Relaxed surfaces of SnBi2Se4 (R-3m)

Miller indices refer to the conventional cell with roughly a = 4.1 Å, c = 38.4 Å. A slab's termination, or an adsorbate's site, needn't be the most stable one. Unless it was free, the lattice is the bulk crystal's, which may come from another functional.

A (0001) slab (2 Bi, 4 Se and 1 Sn atoms), relaxed in r2SCAN+rVV10:
7
Lattice="4.1676 0 0 -2.0838 3.6093 0 0 0 24.9253" pbc="T T F"
Se 0 0 7.234
Bi 0 2.406 8.761
Se 2.084 1.203 10.708
Sn 0 0 12.463
Se 0 2.406 14.217
Bi 2.084 1.203 16.164
Se 0 0 17.692
